Relaxed crystal structures

CuNiGa4S8 (P-4), relaxed in r2SCAN:
{"group": "P-4", "cell": {"a": 5.218, "c": 10.386}, "sites": [["Cu", "1a", 0, 0, 0], ["Ni", "1c", 0.5, 0.5, 0], ["Ga", "1b", 0, 0, 0.5], ["Ga", "1d", 0.5, 0.5, 0.5], ["Ga", "2g", 0, 0.5, 0.2303], ["S", "4h", 0.2654, 0.2429, 0.1238], ["S", "4h", 0.7571, 0.7441, 0.6313]]}

CuCoGa4S8 (C2), relaxed in r2SCAN:
{"group": "C2", "cell": {"a": 7.453, "b": 10.422, "c": 7.324, "beta": 89.72}, "sites": [["Cu", "2a", 0, 0, 0], ["Co", "2b", 0, 0.0025, 0.5], ["Ga", "2b", 0, 0.4932, 0.5], ["Ga", "2a", 0, 0.49, 0], ["Ga", "4c", 0.7656, 0.2467, 0.2475], ["S", "4c", 0.013, 0.1225, 0.2519], ["S", "4c", 0.2493, 0.8685, 0.9915], ["S", "4c", 0.5008, 0.128, 0.7506], ["S", "4c", 0.7537, 0.8714, 0.4948]]}

CuNiGa4S8 (C2), relaxed in r2SCAN:
{"group": "C2", "cell": {"a": 7.406, "b": 10.416, "c": 7.342, "beta": 89.71}, "sites": [["Cu", "2a", 0, 0, 0], ["Ni", "2b", 0, 0.0052, 0.5], ["Ga", "2b", 0, 0.4929, 0.5], ["Ga", "2a", 0, 0.4882, 0], ["Ga", "4c", 0.7635, 0.2471, 0.2476], ["S", "4c", 0.0106, 0.1206, 0.2529], ["S", "4c", 0.2487, 0.8666, 0.9908], ["S", "4c", 0.5026, 0.1266, 0.7509], ["S", "4c", 0.7567, 0.8713, 0.4942]]}

CuNiGa4S8 (P1), relaxed in r2SCAN:
{"group": "P1", "cell": {"a": 10.338, "b": 5.227, "c": 6.456, "alpha": 65.92, "beta": 66.01, "gamma": 89.61}, "sites": [["Cu", "1a", 0.25, 0.5, 0], ["Ni", "1a", 0.878, 0.2417, 0.5101], ["Ga", "1a", 0.756, 0.5058, -0.0071], ["Ga", "1a", 0.3735, 0.2609, 0.4968], ["Ga", "1a", 0.1323, 0.7658, 0.4952], ["Ga", "1a", 0.6259, 0.7393, 0.4947], ["S", "1a", 0.0623, 0.1427, 0.252], ["S", "1a", 0.3188, 0.642, 0.2335], ["S", "1a", 0.5642, 0.1251, 0.2324], ["S", "1a", 0.8243, 0.627, 0.2413], ["S", "1a", 0.186, 0.8889, 0.7531], ["S", "1a", 0.9458, 0.3733, 0.749], ["S", "1a", 0.6863, 0.8792, 0.7431], ["S", "1a", 0.4413, 0.3623, 0.7518]]}

CuZnGa4S8 (P1), relaxed in r2SCAN:
{"group": "P1", "cell": {"a": 10.308, "b": 5.27, "c": 6.481, "alpha": 66.46, "beta": 67.01, "gamma": 90.79}, "sites": [["Cu", "1a", 0.25, 0.5, 0], ["Zn", "1a", 0.8765, 0.2528, 0.499], ["Ga", "1a", 0.7499, 0.5133, 0.9933], ["Ga", "1a", 0.3704, 0.257, 0.4985], ["Ga", "1a", 0.1238, 0.758, 0.5071], ["Ga", "1a", 0.6228, 0.7484, 0.4944], ["S", "1a", 0.0682, 0.1289, 0.2489], ["S", "1a", 0.3071, 0.6294, 0.2486], ["S", "1a", 0.5585, 0.1282, 0.2368], ["S", "1a", 0.8185, 0.6492, 0.2361], ["S", "1a", 0.1856, 0.8841, 0.7578], ["S", "1a", 0.9377, 0.3723, 0.7658], ["S", "1a", 0.676, 0.8769, 0.7555], ["S", "1a", 0.4396, 0.3697, 0.747]]}

CuZnGa4S8 (P1), relaxed in PBEsol:
{"group": "P1", "cell": {"a": 10.29, "b": 5.174, "c": 6.391, "alpha": 66.38, "beta": 66.6, "gamma": 90.37}, "sites": [["Cu", "1a", 0.25, 0.5, 0], ["Zn", "1a", 0.877, 0.2487, 0.499], ["Ga", "1a", 0.7512, 0.5094, 0.996], ["Ga", "1a", 0.3696, 0.2547, 0.5034], ["Ga", "1a", 0.1247, 0.7577, 0.5012], ["Ga", "1a", 0.6231, 0.7451, 0.5], ["S", "1a", 0.0646, 0.1256, 0.239], ["S", "1a", 0.3156, 0.6389, 0.24], ["S", "1a", 0.5576, 0.1223, 0.2358], ["S", "1a", 0.8231, 0.6542, 0.2346], ["S", "1a", 0.1805, 0.8788, 0.7659], ["S", "1a", 0.9406, 0.3591, 0.7696], ["S", "1a", 0.6726, 0.8806, 0.7644], ["S", "1a", 0.4389, 0.3613, 0.7603]]}

CuZnGa4S8 (P1), relaxed in r2SCAN:
{"group": "P1", "cell": {"a": 10.534, "b": 5.277, "c": 6.405, "alpha": 66.08, "beta": 65.18, "gamma": 89.88}, "sites": [["Zn", "1a", 0.25, 0.5, 0], ["Cu", "1a", 0.8765, 0.2579, 0.4887], ["Ga", "1a", 0.758, 0.5161, 0.9757], ["Ga", "1a", 0.3765, 0.2606, 0.4904], ["Ga", "1a", 0.129, 0.762, 0.4938], ["Ga", "1a", 0.6284, 0.753, 0.481], ["S", "1a", 0.0614, 0.1207, 0.2471], ["S", "1a", 0.3252, 0.648, 0.2334], ["S", "1a", 0.5653, 0.1332, 0.2238], ["S", "1a", 0.8207, 0.6453, 0.2232], ["S", "1a", 0.1858, 0.8905, 0.7523], ["S", "1a", 0.9467, 0.3735, 0.7408], ["S", "1a", 0.6878, 0.8818, 0.7328], ["S", "1a", 0.4443, 0.3686, 0.7437]]}

CuMnGa4S8 (P1), relaxed in PBEsol:
{"group": "P1", "cell": {"a": 10.279, "b": 5.267, "c": 6.385, "alpha": 65.84, "beta": 65.11, "gamma": 90.25}, "sites": [["Cu", "1a", 0.25, 0.5, 0], ["Mn", "1a", 0.8996, 0.2653, 0.4621], ["Ga", "1a", 0.7637, 0.5125, 0.9752], ["Ga", "1a", 0.3766, 0.2654, 0.4938], ["Ga", "1a", 0.1456, 0.7658, 0.4815], ["Ga", "1a", 0.6288, 0.7531, 0.4835], ["S", "1a", 0.0734, 0.1102, 0.2206], ["S", "1a", 0.3365, 0.6501, 0.2142], ["S", "1a", 0.5669, 0.1315, 0.2208], ["S", "1a", 0.8313, 0.6559, 0.2144], ["S", "1a", 0.1869, 0.8832, 0.7563], ["S", "1a", 0.9552, 0.3665, 0.7438], ["S", "1a", 0.6957, 0.8921, 0.7297], ["S", "1a", 0.443, 0.3652, 0.7561]]}

CuMgGa4S8 (P1), relaxed in PBEsol:
{"group": "P1", "cell": {"a": 10.307, "b": 5.336, "c": 6.444, "alpha": 65.97, "beta": 66.63, "gamma": 90.61}, "sites": [["Cu", "1a", 0.25, 0.5, 0], ["Mg", "1a", 0.8782, 0.2595, 0.4918], ["Ga", "1a", 0.7435, 0.5163, 0.993], ["Ga", "1a", 0.3659, 0.2558, 0.5022], ["Ga", "1a", 0.125, 0.7566, 0.51], ["Ga", "1a", 0.6155, 0.7528, 0.4921], ["S", "1a", 0.0749, 0.1149, 0.2357], ["S", "1a", 0.3076, 0.6293, 0.2485], ["S", "1a", 0.552, 0.1307, 0.2337], ["S", "1a", 0.8135, 0.6706, 0.2227], ["S", "1a", 0.1836, 0.8761, 0.7687], ["S", "1a", 0.9374, 0.3735, 0.7806], ["S", "1a", 0.6644, 0.8722, 0.7603], ["S", "1a", 0.4348, 0.3688, 0.7523]]}

CuNiGa4S8 (P1), relaxed in r2SCAN:
{"group": "P1", "cell": {"a": 6.404, "b": 6.366, "c": 7.383, "alpha": 89.97, "beta": 89.75, "gamma": 70.89}, "sites": [["Cu", "1a", 0, 0, 0], ["Ni", "1a", 0.0061, 0.4953, 0.2493], ["Ga", "1a", 0.0068, 0.0132, 0.4972], ["Ga", "1a", 0.495, 0.5119, 0.4945], ["Ga", "1a", 0.4862, 0.5014, 0.004], ["Ga", "1a", 0.486, 0.0175, 0.754], ["S", "1a", 0.1239, 0.135, 0.2421], ["S", "1a", 0.114, 0.1472, 0.7504], ["S", "1a", 0.113, 0.6291, 1.0038], ["S", "1a", 0.6172, 0.1254, 0.0064], ["S", "1a", 0.6298, 0.6323, 0.75], ["S", "1a", 0.6299, 0.6391, 0.2462], ["S", "1a", 0.6205, 0.1275, 0.4909], ["S", "1a", 0.1167, 0.6291, 0.4995]]}
